Crystal record: TiCu6Al6 (Immm)

The starting structure is a guess, made by putting other elements into another crystal's structure, and relaxing or resizing it with learned potentials.

Structure relaxed by r2SCAN in the program VASP. Relaxed separately: the machine-learned potential PET-OMat-S.

Computing times, on virtual CPUs of a shared AMD EPYC server
Method | k-points | One run
r2SCAN (VASP) | 7×7×7 | not given
r2SCAN (GPAW) | 7×7×7 | 5.8 min on 8 CPUs
PET-OMat-S | n/a | under 1 s on 1 CPU
One run is the wall time to compute the 13-atom cell from scratch, at fixed geometry with those k-points, plus any analysis of its bands, orbitals and charges, which differs between methods.

The density of states is a broadened average over interpolated bands, and can be 20% or more from the value at the Fermi level itself.

The crystal is orthorhombic (Immm). Its primitive cell in POSCAR format:
TiCu6Al6
1.0
-2.4842 4.1856 4.224
2.4842 -4.1856 4.224
2.4842 4.1856 -4.224
Al Ti Cu
6 1 6
Direct
0.3406 0 0.3406
0.6594 0 0.6594
0.3398 0.3398 0
0.6602 0.6602 0
0.176 0.676 0.5
0.824 0.324 0.5
0 0 0
0.7605 0.5 0.2605
0.2395 0.5 0.7395
0.5 0.5 0.5
0 0 0.5
0.5 0 0
0 0.5 0

At 0 K, PET-OMat-S finds no imaginary vibration at the zone centre.

Property | r2SCAN | PET-OMat-S
Formation energy (eV/atom) | −0.310 | −0.277
Volume per atom (Å³) | 13.51 | 13.86
Bulk modulus (GPa) | n/a | 117
Density of states within 0.4 eV of E_F (states/eV per atom) | 0.31 | n/a

It has no band gap in r2SCAN, and the states at the Fermi level are mainly Ti d and Cu d. The force field EAM disagrees on the volume per atom, giving 15.18 Å³.